Relaxed structures: P63/mmc Ti2AlC(0001) on Fm-3m MgO(100)

8 cells of Ti2AlC(0001) on 7 of MgO(100), with [11-20] along [011]; the film is strained by −2.0% and −3.0% in the plane and +1.4% along its normal. The learned potential PET-MAD placed the film on the substrate, for up to three pairs of terminations. DFT then relaxed up to 6 Å on each side of the interface, with the rest of the substrate held and the rest of the film rigid, and the same atoms of each slab alone.

The strained slab of P63/mmc Ti2AlC(0001) alone (16 Al, 16 C and 32 Ti atoms), relaxed in r2SCAN+rVV10:
64
Lattice="2.9591 0 0 0 20.7135 0 0 0 25.6" pbc="T T F"
Ti 0.016 1.811 7.041
Ti 1.496 4.4 7.041
Ti 0.016 6.99 7.041
Ti 1.496 9.579 7.041
Ti 0.016 12.168 7.041
Ti 1.496 14.757 7.041
Ti 0.016 17.346 7.041
Ti 1.496 19.936 7.041
C 0.016 0.085 8.196
C 1.496 2.674 8.196
C 0.016 5.263 8.196
C 1.496 7.852 8.196
C 0.016 10.442 8.196
C 1.496 13.031 8.196
C 0.016 15.62 8.196
C 1.496 18.209 8.196
Ti 1.496 0.949 9.381
Ti 0.016 3.538 9.38
Ti 1.496 6.127 9.38
Ti 0.016 8.717 9.381
Ti 1.496 11.306 9.381
Ti 0.016 13.895 9.381
Ti 1.496 16.484 9.381
Ti 0.016 19.073 9.381
Al 0.015 1.82 11.673
Al 1.495 4.409 11.673
Al 0.015 6.998 11.673
Al 1.495 9.588 11.673
Al 0.015 12.177 11.673
Al 1.495 14.766 11.673
Al 0.015 17.355 11.673
Al 1.495 19.944 11.673
Ti 1.5 0.953 13.942
Ti 0.02 3.542 13.942
Ti 1.5 6.131 13.942
Ti 0.02 8.72 13.942
Ti 1.5 11.309 13.942
Ti 0.02 13.899 13.942
Ti 1.5 16.488 13.942
Ti 0.02 19.077 13.942
C 0.02 0.087 15.111
C 1.5 2.676 15.111
C 0.02 5.266 15.111
C 1.5 7.855 15.111
C 0.02 10.444 15.111
C 1.5 13.033 15.111
C 0.02 15.622 15.111
C 1.5 18.211 15.111
Ti 0.02 1.813 16.29
Ti 1.5 4.402 16.29
Ti 0.02 6.991 16.29
Ti 1.5 9.581 16.29
Ti 0.02 12.17 16.29
Ti 1.5 14.759 16.29
Ti 0.02 17.348 16.29
Ti 1.5 19.937 16.29
Al 1.504 0.948 18.548
Al 0.025 3.537 18.548
Al 1.504 6.126 18.548
Al 0.025 8.715 18.548
Al 1.504 11.304 18.548
Al 0.025 13.894 18.548
Al 1.504 16.483 18.548
Al 0.025 19.072 18.548

The interface (16 Al, 16 C, 63 Mg, 63 O and 32 Ti atoms), relaxed in r2SCAN+rVV10:
190
Lattice="2.9591 0 0 0 20.7135 0 0 0 44.8" pbc="T T F"
Mg 2.956 0 6.899
O 1.477 1.479 6.883
Mg 2.956 2.959 6.899
O 1.477 4.438 6.883
Mg 2.956 5.918 6.899
O 1.477 7.397 6.883
Mg 2.956 8.877 6.899
O 1.477 10.356 6.883
Mg 2.956 11.836 6.899
O 1.477 13.316 6.883
Mg 2.956 14.795 6.899
O 1.477 16.275 6.883
Mg 2.956 17.754 6.899
O 1.477 19.234 6.883
O 2.956 0 9.006
Mg 1.477 1.479 8.987
O 2.956 2.958 9.006
Mg 1.477 4.439 8.987
O 2.956 5.918 9.006
Mg 1.477 7.397 8.987
O 2.956 8.877 9.006
Mg 1.477 10.357 8.987
O 2.956 11.836 9.006
Mg 1.477 13.316 8.987
O 2.956 14.795 9.006
Mg 1.477 16.275 8.987
O 2.956 17.754 9.006
Mg 1.477 19.234 8.987
Mg 2.957 0 11.082
O 1.478 1.479 11.099
Mg 2.957 2.959 11.082
O 1.478 4.438 11.099
Mg 2.957 5.918 11.082
O 1.478 7.397 11.099
Mg 2.957 8.877 11.082
O 1.478 10.356 11.099
Mg 2.957 11.836 11.082
O 1.478 13.315 11.099
Mg 2.957 14.795 11.082
O 1.478 16.274 11.099
Mg 2.957 17.754 11.082
O 1.478 19.233 11.099
O 0 0 13.182
Mg 1.48 1.48 13.182
O 0 2.959 13.182
Mg 1.48 4.439 13.182
O 0 5.918 13.182
Mg 1.48 7.398 13.182
O 0 8.877 13.182
Mg 1.48 10.357 13.182
O 0 11.836 13.182
Mg 1.48 13.316 13.182
O 0 14.795 13.182
Mg 1.48 16.275 13.182
O 0 17.754 13.182
Mg 1.48 19.234 13.182
Mg 0 0 15.274
O 1.48 1.48 15.274
Mg 0 2.959 15.274
O 1.48 4.439 15.274
Mg 0 5.918 15.274
O 1.48 7.398 15.274
Mg 0 8.877 15.274
O 1.48 10.357 15.274
Mg 0 11.836 15.274
O 1.48 13.316 15.274
Mg 0 14.795 15.274
O 1.48 16.275 15.274
Mg 0 17.754 15.274
O 1.48 19.234 15.274
O 0 0 17.367
Mg 1.48 1.48 17.367
O 0 2.959 17.367
Mg 1.48 4.439 17.367
O 0 5.918 17.367
Mg 1.48 7.398 17.367
O 0 8.877 17.367
Mg 1.48 10.357 17.367
O 0 11.836 17.367
Mg 1.48 13.316 17.367
O 0 14.795 17.367
Mg 1.48 16.275 17.367
O 0 17.754 17.367
Mg 1.48 19.234 17.367
O 1.48 1.492 19.443
O 1.48 19.226 19.442
Mg 0 0.001 19.455
Mg 0 2.959 19.466
O 1.48 4.474 19.474
Mg 0 5.917 19.467
O 1.48 7.412 19.472
Mg 0 8.878 19.471
O 1.48 10.357 19.498
Mg 0 11.841 19.473
O 1.48 13.304 19.471
Mg 0 14.798 19.467
O 1.48 16.243 19.471
Mg 0 17.756 19.463
O 0 0.002 21.513
Mg 1.48 1.483 21.542
O 0 2.982 21.525
Mg 1.48 7.403 21.542
O 0 17.737 21.52
Mg 1.48 19.232 21.54
Mg 1.48 4.436 21.582
O 0 5.992 21.635
O 0 8.844 21.625
Mg 1.48 10.363 21.595
O 0 11.873 21.617
Mg 1.48 13.316 21.55
O 0 14.731 21.627
Mg 1.48 16.284 21.575
Mg 0 0 23.619
O 1.48 1.485 23.596
O 1.48 4.448 23.606
O 1.48 10.366 23.595
O 1.48 16.277 23.602
O 1.48 19.228 23.592
Mg 0 2.936 23.655
Mg 0 17.777 23.652
Mg 0 5.844 23.78
Mg 0.001 8.953 23.766
Mg 0.001 11.782 23.767
Mg 0 14.876 23.762
O 1.481 7.453 24.136
O 1.48 13.276 24.089
Al 1.482 7.526 26.169
Al 1.482 13.125 26.153
Al 0.005 10.314 26.526
Al 0.004 15.637 26.638
Al 1.483 18.222 26.649
Al 1.483 2.513 26.679
Al 0.004 4.985 26.666
Al 0.004 20.709 26.762
Ti 0.004 6.862 28.716
Ti 1.484 9.443 28.708
Ti 0.004 12.098 28.651
Ti 1.483 14.675 28.783
Ti 0.004 1.697 28.913
Ti 1.483 4.257 28.874
Ti 0.004 17.266 28.861
Ti 1.483 19.832 28.921
C 1.483 11.2 29.849
C 0.004 8.602 29.9
C 0.004 13.779 29.93
C 1.483 6.032 29.951
C 1.483 16.369 30.012
C 1.484 0.842 30.087
C 0.004 3.432 30.066
C 0.004 18.962 30.078
Ti 0.004 10.344 31.045
Ti 0.004 5.193 31.149
Ti 1.484 7.76 31.087
Ti 1.483 12.893 31.072
Ti 0.004 15.482 31.148
Ti 1.484 2.577 31.218
Ti 1.484 18.076 31.204
Ti 0.004 20.687 31.228
Al 0.004 1.696 33.447
Al 1.484 4.286 33.447
Al 0.004 6.875 33.447
Al 1.484 9.464 33.447
Al 0.004 12.053 33.447
Al 1.484 14.642 33.447
Al 0.004 17.232 33.447
Al 1.484 19.821 33.447
Ti 1.484 2.561 35.721
Ti 0.004 5.15 35.721
Ti 1.484 7.739 35.721
Ti 0.004 10.328 35.721
Ti 1.484 12.917 35.721
Ti 0.004 15.507 35.721
Ti 1.484 18.096 35.721
Ti 0.004 20.685 35.721
C 1.483 0.835 36.887
C 0.004 3.425 36.887
C 1.483 6.014 36.887
C 0.004 8.603 36.887
C 1.483 11.192 36.887
C 0.004 13.781 36.887
C 1.483 16.371 36.887
C 0.004 18.96 36.887
Ti 0.002 1.699 38.072
Ti 1.482 4.288 38.072
Ti 0.002 6.877 38.072
Ti 1.482 9.466 38.072
Ti 0.002 12.055 38.072
Ti 1.482 14.645 38.072
Ti 0.002 17.234 38.072
Ti 1.482 19.823 38.072

The strained slab of P63/mmc Ti2AlC(0001) alone (16 Al, 16 C and 32 Ti atoms), relaxed in r2SCAN+rVV10:
64
Lattice="2.9591 0 0 0 20.7135 0 0 0 25.6" pbc="T T F"
Al 0.005 0.01 7.043
Al 1.485 2.6 7.043
Al 0.006 5.19 7.043
Al 1.485 7.779 7.043
Al 0.006 10.367 7.043
Al 1.485 12.957 7.043
Al 0.005 15.546 7.043
Al 1.485 18.134 7.043
Ti 0.005 1.734 9.295
Ti 1.484 4.324 9.295
Ti 0.005 6.913 9.295
Ti 1.484 9.502 9.296
Ti 0.005 12.091 9.295
Ti 1.485 14.68 9.295
Ti 0.005 17.269 9.295
Ti 1.484 19.858 9.295
C 1.484 0.871 10.474
C 0.005 3.46 10.474
C 1.484 6.049 10.474
C 0.005 8.638 10.474
C 1.484 11.227 10.474
C 0.005 13.816 10.474
C 1.484 16.406 10.474
C 0.005 18.995 10.474
Ti 0.005 0.006 11.632
Ti 1.484 2.595 11.632
Ti 0.005 5.184 11.632
Ti 1.484 7.773 11.632
Ti 0.005 10.363 11.632
Ti 1.484 12.952 11.632
Ti 0.005 15.541 11.632
Ti 1.484 18.13 11.632
Al 0.004 1.728 13.926
Al 1.484 4.317 13.926
Al 0.004 6.906 13.926
Al 1.484 9.495 13.926
Al 0.004 12.085 13.926
Al 1.484 14.674 13.926
Al 0.004 17.263 13.926
Al 1.484 19.852 13.926
Ti 0.004 0.003 16.2
Ti 1.484 2.592 16.2
Ti 0.004 5.181 16.2
Ti 1.484 7.77 16.2
Ti 0.004 10.36 16.2
Ti 1.484 12.949 16.2
Ti 0.004 15.538 16.2
Ti 1.484 18.127 16.2
C 1.483 0.867 17.366
C 0.004 3.456 17.366
C 1.483 6.045 17.366
C 0.004 8.634 17.366
C 1.483 11.224 17.366
C 0.004 13.813 17.366
C 1.483 16.402 17.366
C 0.004 18.991 17.366
Ti 0.002 1.73 18.551
Ti 1.482 4.319 18.551
Ti 0.002 6.908 18.551
Ti 1.482 9.498 18.551
Ti 0.002 12.087 18.551
Ti 1.482 14.676 18.551
Ti 0.002 17.265 18.551
Ti 1.482 19.854 18.551
